Relaxed structures: MnTiF6

One point defect at a time was put into MnTiF6: F vacancy; Ti vacancy; Ti interstitial. The perfect cell has 32 atoms. Its lattice was held, and the atoms relaxed.

MnTiF6 (R-3), spin-polarized, relaxed in r2SCAN:
{"group": "R-3", "cell": {"a": 5.261, "c": 13.817}, "sites": [["F", "18f", 0.0197, 0.6135, 0.2453], ["Mn", "3a", 0, 0, 0], ["Ti", "3b", 0, 0, 0.5]]}

A neutral F vacancy in MnTiF6 (R-3), 32-atom cell, spin-polarized, relaxed in r2SCAN:
31
Lattice="5.2614 3.0377 -4.6056 5.2614 -3.0377 4.6056 0 -6.0754 -4.6056" pbc="T T T"
Ti 2.632 -4.465 -6.795
F 6.378 -4.867 -5.865
F 6.157 -1.195 -5.851
F 3.218 -3.057 -5.715
Mn 7.821 -1.638 -4.69
Mn 10.486 -6.069 -4.605
F 6.545 -3.011 -3.622
F 7.372 0.014 -3.496
F 1.643 -6.464 -3.432
F 9.917 -4.465 -3.39
F 1.455 -2.762 -3.382
F 6.877 -6.296 -3.258
F 4.248 -1.712 -3.296
F 4.094 1.825 -3.345
Ti 10.463 -3.022 -2.318
Ti 5.314 -2.913 -2.214
F 3.726 -3.574 -1.491
F 3.184 -6.25 -1.261
F 8.871 0.272 -1.295
F 6.268 -4.238 -1.179
F 8.963 -3.218 -1.211
F 0.5 -1.591 -1.239
F 6.39 -7.773 -1.104
F 6.079 -1.603 -1.11
F 3.659 0.463 -1.07
Mn 5.368 -0.055 -0.033
Mn 7.872 -4.456 0.086
F 4.165 -1.238 1.131
F 4.203 -4.917 1.176
F 7.327 -2.868 1.357
Ti 2.635 -1.587 2.223

A neutral F vacancy in MnTiF6 (R-3), 32-atom cell, spin-polarized, relaxed in PBEsol:
31
Lattice="5.4251 3.1322 -4.5631 5.4251 -3.1322 4.5631 0 -6.2643 -4.5631" pbc="T T T"
Ti 2.702 -4.588 -6.745
F 6.671 -5.209 -5.771
F 6.51 -1.067 -5.791
F 3.148 -3.127 -5.659
Mn 8.1 -1.675 -4.658
Mn 10.825 -6.252 -4.56
Mn 2.71 -1.464 -4.475
F 6.673 -2.998 -3.613
F 7.793 -0.009 -3.473
F 1.573 -6.836 -3.379
F 1.426 -2.672 -3.381
F 4.115 2.06 -3.355
F 10.421 -4.609 -3.35
F 6.946 -6.607 -3.201
F 4.303 -1.908 -3.209
Ti 10.813 -3.11 -2.29
Ti 5.486 -3.007 -2.201
F 4.006 -3.909 -1.561
F 9.265 0.418 -1.3
F 3.082 -6.45 -1.219
F 6.58 -4.217 -1.231
F 0.373 -1.62 -1.225
F 6.683 -8.169 -1.071
F 9.367 -3.48 -1.15
F 6.032 -1.659 -1.076
F 3.879 0.647 -1.072
Mn 5.473 -0.035 -0.008
F 4.179 -1.109 1.121
F 4.238 -5.218 1.174
F 7.729 -2.952 1.308
Ti 2.708 -1.649 2.216

A neutral Ti vacancy in MnTiF6 (R-3), 32-atom cell, spin-polarized, relaxed in r2SCAN:
{"group": "R-3", "cell": {"a": 10.523, "c": 13.817}, "sites": [["F", "18f", 0, 0.2921, 0.2398], ["F", "18f", 0.0099, 0.2112, 0.7517], ["F", "18f", 0.0382, 0.1854, 0.4012], ["F", "18f", 0.0497, 0.8764, 0.9146], ["Mn", "3a", 0, 0, 0], ["Mn", "9e", 0, 0.5, 0], ["Ti", "9d", 0, 0.5, 0.5]]}

A neutral Ti vacancy in MnTiF6 (R-3), 32-atom cell, spin-polarized, relaxed in PBEsol:
{"group": "R-3", "cell": {"a": 10.85, "c": 13.689}, "sites": [["F", "18f", 0, 0.7263, 0.7602], ["F", "18f", 0.0113, 0.2314, 0.7494], ["F", "18f", 0.0585, 0.1852, 0.4036], ["F", "18f", 0.0701, 0.8975, 0.9142], ["Mn", "3a", 0, 0, 0], ["Mn", "9e", 0, 0.5, 0], ["Ti", "9d", 0, 0.5, 0.5]]}

A neutral Ti interstitial in MnTiF6 (R-3), 32-atom cell, spin-polarized, relaxed in r2SCAN:
{"group": "R3", "cell": {"a": 10.523, "c": 13.817}, "sites": [["F", "9b", 0.0034, 0.3055, 0.7425], ["F", "9b", 0.0045, 0.6958, 0.2568], ["F", "9b", 0.0114, 0.1882, 0.2532], ["F", "9b", 0.02, 0.1544, 0.9049], ["F", "9b", 0.0377, 0.8527, 0.4189], ["F", "9b", 0.1566, 0.1508, 0.0722], ["F", "9b", 0.1594, 0.6746, 0.417], ["F", "9b", 0.1729, 0.0341, 0.5905], ["Mn", "3a", 0, 0, 0.4979], ["Mn", "9b", 0.1758, 0.8191, 0.833], ["Ti", "3a", 0, 0, 0.0029], ["Ti", "3a", 0, 0, 0.8035], ["Ti", "9b", 0.0029, 0.4988, 0.9993]]}

A neutral Ti interstitial in MnTiF6 (R-3), 32-atom cell, spin-polarized, relaxed in PBEsol:
{"group": "R3", "cell": {"a": 10.85, "c": 13.689}, "sites": [["F", "9b", 0.0071, 0.7093, 0.259], ["F", "9b", 0.0111, 0.2078, 0.2522], ["F", "9b", 0.0121, 0.2962, 0.7387], ["F", "9b", 0.0315, 0.1631, 0.9074], ["F", "9b", 0.0586, 0.8678, 0.4195], ["F", "9b", 0.1595, 0.1373, 0.07], ["F", "9b", 0.1725, 0.0475, 0.5843], ["F", "9b", 0.1735, 0.6843, 0.4228], ["Mn", "3a", 0, 0, 0.4933], ["Mn", "9b", 0.1723, 0.8165, 0.8328], ["Ti", "3a", 0, 0, 0.8195], ["Ti", "3a", 0, 0, 0.9981], ["Ti", "9b", 0.162, 0.3381, 0.3327]]}
